Relaxed structures: R-3m LiCoO2(10-14) on P-4m2 AlInP2(100) [zincblende (110)]

3 cells of LiCoO2(10-14) on 2 of AlInP2(100), with [20-2-1] along [001]; the film is strained by +0.8% and −4.9% in the plane and +1.4% along its normal. The learned potential PET-MAD placed the film on the substrate, for up to three pairs of terminations. DFT then relaxed up to 6 Å on each side of the interface, with the rest of the substrate held and the rest of the film rigid, and the same atoms of each slab alone.

The interface (10 Al, 27 Co, 10 In, 27 Li, 54 O and 20 P atoms), relaxed in r2SCAN+rVV10:
148
Lattice="0 5.688 0 -7.9992 0 0 0 0 50.4" pbc="T T F"
P -6.004 3.938 6.95
P -2.005 3.938 6.95
In -4.005 5.266 7.533
In -0.006 5.266 7.533
Al -5.999 2.82 9.039
Al -1.999 2.82 9.039
P -4 1.528 9.088
P 0 1.528 9.088
P -5.998 4.105 11.081
P -1.998 4.105 11.081
In -7.997 5.67 11.129
In -3.997 5.67 11.129
P -4 1.55 13.097
P 0 1.55 13.097
Al -5.999 2.844 13.097
Al -2 2.844 13.097
In -4 0 15.096
In 0 0 15.096
P -5.999 4.138 15.096
P -2 4.138 15.096
P -4 1.55 17.096
P 0 1.55 17.096
Al -5.999 2.844 17.096
Al -2 2.844 17.096
In -4 0 19.096
In 0 0 19.096
P -5.999 4.138 19.096
P -2 4.138 19.096
P -0.002 1.518 21.12
P -4.002 1.581 21.08
Al -6.035 2.837 21.087
Al -1.97 2.837 21.087
In -4.003 5.551 22.927
P -6.066 4.175 23.056
P -1.941 4.174 23.057
In -0.004 0.085 23.23
P -4.006 1.475 24.802
Al -5.839 2.855 24.992
Al -2.173 2.855 24.992
P -0.006 1.77 25.126
O -5.419 3.195 26.715
O -2.596 3.195 26.715
Co -4.007 1.748 27.022
Co -6.75 1.802 27.189
Co -1.265 1.802 27.189
Li -4.007 4.665 27.176
O -5.361 0.493 27.333
O -2.654 0.493 27.333
O -0.008 3.187 27.335
Li -6.705 4.64 27.355
Li -1.31 4.64 27.355
O -0.008 0.483 27.508
O -4.008 1.842 29.082
Co -5.329 0.487 29.234
Co -2.686 0.487 29.234
O -6.634 1.817 29.156
O -1.381 1.817 29.156
Co -0.008 0.5 29.327
Li -0.008 3.305 29.283
O -4.008 4.811 29.337
Li -5.325 3.28 29.358
Li -2.69 3.28 29.359
O -6.669 4.847 29.395
O -1.347 4.847 29.395
O -5.331 0.417 31.179
O -2.684 0.417 31.179
O -0.008 0.421 31.244
Li -6.67 1.914 31.314
Li -4.008 1.904 31.292
Li -1.346 1.914 31.315
Co -6.67 4.775 31.299
Co -4.008 4.768 31.278
Co -1.346 4.775 31.299
O -5.34 3.431 31.392
O -2.676 3.431 31.392
O -0.008 3.439 31.396
O -6.674 4.702 33.209
O -4.008 4.702 33.209
O -1.341 4.702 33.209
Li -5.341 0.522 33.307
Li -2.674 0.522 33.307
Li -0.008 0.522 33.307
Co -5.341 3.365 33.307
Co -2.674 3.365 33.307
Co -0.008 3.365 33.307
O -6.674 2.029 33.405
O -4.008 2.029 33.405
O -1.341 2.029 33.405
O -5.341 3.298 35.225
O -2.675 3.298 35.225
O -0.008 3.298 35.225
Co -6.674 1.961 35.323
Co -4.008 1.961 35.323
Co -1.341 1.961 35.323
Li -6.674 4.805 35.323
Li -4.007 4.805 35.323
Li -1.341 4.805 35.323
O -5.341 0.624 35.421
O -2.675 0.624 35.421
O -0.008 0.624 35.421
O -6.674 1.894 37.242
O -4.008 1.894 37.242
O -1.341 1.894 37.242
Co -5.341 0.556 37.34
Co -2.674 0.556 37.34
Co -0.008 0.556 37.34
Li -5.341 3.401 37.339
Li -2.674 3.401 37.339
Li -0.008 3.401 37.339
O -6.674 4.908 37.437
O -4.008 4.908 37.437
O -1.341 4.908 37.437
O -5.341 0.489 39.258
O -2.675 0.489 39.258
O -0.008 0.489 39.258
Li -6.674 1.996 39.355
Li -4.007 1.996 39.355
Li -1.341 1.996 39.355
Co -6.674 4.84 39.356
Co -4.008 4.84 39.356
Co -1.341 4.84 39.356
O -5.341 3.503 39.454
O -2.675 3.503 39.454
O -0.008 3.503 39.454
O -6.674 4.774 41.267
O -4.007 4.774 41.267
O -1.341 4.774 41.267
Li -5.342 0.56 41.425
Li -2.676 0.56 41.425
Li -0.01 0.56 41.425
Co -5.341 3.452 41.387
Co -2.674 3.452 41.387
Co -0.008 3.452 41.387
O -6.674 2.134 41.519
O -4.008 2.134 41.519
O -1.341 2.134 41.519
Co -6.673 2.024 43.347
Co -4.006 2.024 43.347
Co -1.34 2.024 43.347
O -5.34 3.386 43.318
O -2.674 3.386 43.318
O -0.007 3.386 43.318
O -5.339 0.75 43.463
O -2.673 0.75 43.463
O -0.006 0.75 43.463
Li -6.672 4.945 43.47
Li -4.006 4.945 43.47
Li -1.339 4.945 43.47

The strained slab of R-3m LiCoO2(10-14) alone (27 Co, 27 Li and 54 O atoms), relaxed in r2SCAN+rVV10:
108
Lattice="0 5.688 0 -7.9992 0 0 0 0 30.24" pbc="T T F"
O -5.342 3.208 6.979
O -2.676 3.208 6.979
O -0.009 3.208 6.979
Li -6.675 4.704 7.008
Li -4.009 4.703 7.008
Li -1.342 4.704 7.008
O -5.342 0.578 7.144
O -2.676 0.578 7.144
O -0.009 0.578 7.144
Co -6.675 1.944 7.1
Co -4.009 1.944 7.1
Co -1.343 1.944 7.1
O -6.675 1.821 8.94
O -4.009 1.821 8.94
O -1.343 1.821 8.94
Li -5.342 3.379 9.017
Li -2.676 3.379 9.017
Li -0.009 3.379 9.017
Co -5.342 0.501 9.059
Co -2.676 0.501 9.059
Co -0.009 0.501 9.059
O -6.675 4.864 9.176
O -4.009 4.864 9.176
O -1.343 4.864 9.176
O -5.342 0.441 10.986
O -2.676 0.441 10.986
O -0.009 0.441 10.986
Li -6.675 1.945 11.115
Li -4.009 1.945 11.115
Li -1.343 1.945 11.115
Co -6.675 4.793 11.086
Co -4.009 4.793 11.086
Co -1.343 4.793 11.086
O -5.342 3.457 11.186
O -2.676 3.457 11.186
O -0.009 3.457 11.186
O -6.676 4.727 13.005
O -4.009 4.727 13.005
O -1.343 4.727 13.005
Li -5.342 0.546 13.102
Li -2.675 0.546 13.102
Li -0.009 0.546 13.102
Co -5.342 3.39 13.103
Co -2.676 3.39 13.103
Co -0.009 3.39 13.103
O -6.675 2.053 13.2
O -4.009 2.053 13.2
O -1.343 2.053 13.2
O -5.342 3.322 15.021
O -2.676 3.322 15.021
O -0.009 3.322 15.021
Co -6.675 1.986 15.119
Co -4.009 1.986 15.119
Co -1.342 1.986 15.119
Li -6.675 4.83 15.119
Li -4.009 4.83 15.119
Li -1.342 4.83 15.119
O -5.342 0.649 15.217
O -2.676 0.649 15.217
O -0.009 0.649 15.217
O -6.676 1.918 17.037
O -4.009 1.918 17.037
O -1.343 1.918 17.037
Co -5.342 0.581 17.135
Co -2.676 0.581 17.135
Co -0.009 0.581 17.135
Li -5.342 3.425 17.135
Li -2.675 3.425 17.135
Li -0.009 3.425 17.135
O -6.675 4.932 17.233
O -4.009 4.932 17.233
O -1.343 4.932 17.233
O -5.342 0.514 19.053
O -2.676 0.514 19.053
O -0.009 0.514 19.053
Li -6.675 2.021 19.151
Li -4.009 2.021 19.151
Li -1.342 2.021 19.151
O -5.342 3.528 19.249
O -2.676 3.528 19.249
O -0.009 3.528 19.249
Co -6.675 4.865 19.151
Co -4.009 4.865 19.151
Co -1.342 4.865 19.151
O -6.675 4.799 21.062
O -4.008 4.799 21.062
O -1.342 4.799 21.062
Li -5.344 0.584 21.22
Li -2.677 0.584 21.22
Li -0.011 0.584 21.22
Co -5.342 3.477 21.182
Co -2.675 3.477 21.182
Co -0.009 3.477 21.182
O -6.675 2.159 21.315
O -4.009 2.159 21.315
O -1.343 2.159 21.315
Co -6.674 2.049 23.142
Co -4.008 2.049 23.142
Co -1.341 2.049 23.142
O -5.341 3.41 23.113
O -2.675 3.41 23.113
O -0.008 3.41 23.113
O -5.34 0.774 23.258
O -2.674 0.774 23.258
O -0.008 0.774 23.258
Li -6.673 4.97 23.265
Li -4.007 4.97 23.265
Li -1.341 4.97 23.265

The interface (10 Al, 27 Co, 10 In, 27 Li, 54 O and 20 P atoms), relaxed in r2SCAN+rVV10:
148
Lattice="0 5.688 0 -7.9992 0 0 0 0 50.4" pbc="T T F"
P -4.002 1.447 6.834
P -0.003 1.447 6.834
Al -6.002 2.474 7.508
Al -2.002 2.474 7.508
In -7.998 0.021 8.959
In -3.998 0.021 8.959
P -5.999 4.163 9.126
P -2 4.163 9.126
P -7.998 1.526 11.046
P -3.999 1.526 11.046
Al -5.998 2.829 11.103
Al -1.998 2.829 11.103
In -4 0 13.075
In 0 0 13.075
P -5.999 4.138 13.075
P -2 4.138 13.075
P -4 1.55 15.075
P 0 1.55 15.075
Al -5.999 2.844 15.075
Al -2 2.844 15.075
In -4 0 17.074
In 0 0 17.074
P -5.999 4.138 17.074
P -2 4.138 17.074
P -4 1.55 19.074
P 0 1.55 19.074
Al -5.999 2.844 19.074
Al -2 2.844 19.074
P -1.997 4.133 21.069
P -5.997 4.156 21.051
In -3.981 5.686 21.077
In -0.015 5.687 21.078
Al -5.995 2.79 22.995
P -3.968 1.583 23.067
P -0.024 1.582 23.069
Al -1.996 2.891 23.105
P -5.992 4.077 24.897
In -7.941 5.597 24.924
In -4.043 5.598 24.922
P -1.994 4.11 25.125
O -7.369 5.632 27.062
O -4.607 5.632 27.06
Co -5.988 4.233 27.175
Co -3.26 4.266 27.335
Co -0.715 4.266 27.337
Li -5.987 1.42 27.368
O -7.339 2.944 27.445
O -4.636 2.944 27.444
O -1.988 5.637 27.443
Li -3.289 1.41 27.514
Li -0.686 1.411 27.515
O -1.988 2.931 27.6
O -5.987 4.272 29.187
O -3.354 4.256 29.258
O -0.622 4.256 29.258
Li -7.306 0.051 29.385
Li -4.668 0.051 29.385
Li -1.988 0.067 29.402
Co -7.311 2.929 29.352
Co -4.664 2.929 29.351
Co -1.988 2.94 29.434
O -5.987 1.576 29.463
O -3.324 1.604 29.514
O -0.651 1.604 29.514
O -7.312 2.864 31.295
O -4.663 2.864 31.295
Co -5.987 1.524 31.393
Co -3.325 1.531 31.413
Co -0.65 1.531 31.413
O -1.988 2.868 31.354
Li -5.987 4.359 31.4
Li -3.329 4.361 31.435
Li -0.646 4.361 31.436
O -7.319 0.189 31.502
O -4.655 0.189 31.502
O -1.988 0.194 31.508
O -5.987 1.459 33.323
O -3.321 1.459 33.323
O -0.654 1.459 33.323
Co -7.32 0.122 33.42
Co -4.654 0.122 33.42
Co -1.987 0.122 33.42
Li -7.32 2.966 33.42
Li -4.654 2.966 33.42
Li -1.987 2.966 33.42
O -5.987 4.473 33.518
O -3.321 4.473 33.518
O -0.654 4.473 33.518
O -7.321 0.054 35.339
O -4.654 0.054 35.339
O -1.988 0.054 35.339
Li -5.987 1.561 35.436
Li -3.32 1.561 35.436
Li -0.654 1.561 35.436
Co -5.987 4.405 35.437
Co -3.321 4.405 35.437
Co -0.654 4.405 35.437
O -7.32 3.068 35.535
O -4.654 3.068 35.535
O -1.988 3.068 35.535
O -5.987 4.338 37.355
O -3.321 4.338 37.355
O -0.654 4.338 37.355
Li -7.32 0.157 37.453
Li -4.654 0.157 37.453
Li -1.987 0.157 37.453
Co -7.32 3.001 37.453
Co -4.654 3.001 37.453
Co -1.987 3.001 37.453
O -5.987 1.664 37.551
O -3.321 1.664 37.551
O -0.654 1.664 37.551
O -7.321 2.933 39.371
O -4.654 2.933 39.371
O -1.988 2.933 39.371
Co -5.987 1.596 39.469
Co -3.321 1.596 39.469
Co -0.654 1.596 39.469
Li -5.987 4.44 39.469
Li -3.32 4.44 39.469
Li -0.654 4.44 39.469
O -7.32 0.26 39.567
O -4.654 0.26 39.567
O -1.988 0.26 39.567
O -5.987 1.53 41.38
O -3.32 1.53 41.38
O -0.654 1.53 41.38
Co -7.32 0.208 41.5
Co -4.654 0.208 41.5
Co -1.987 0.208 41.5
Li -7.322 3.004 41.538
Li -4.655 3.004 41.538
Li -1.989 3.004 41.538
O -5.987 4.578 41.633
O -3.321 4.578 41.633
O -0.654 4.578 41.633
O -7.319 0.142 43.431
O -4.653 0.142 43.431
O -1.986 0.142 43.431
Co -5.986 4.468 43.46
Co -3.32 4.468 43.46
Co -0.653 4.468 43.46
Li -5.985 1.701 43.583
Li -3.319 1.701 43.583
Li -0.652 1.701 43.583
O -7.319 3.194 43.576
O -4.652 3.194 43.576
O -1.986 3.194 43.576
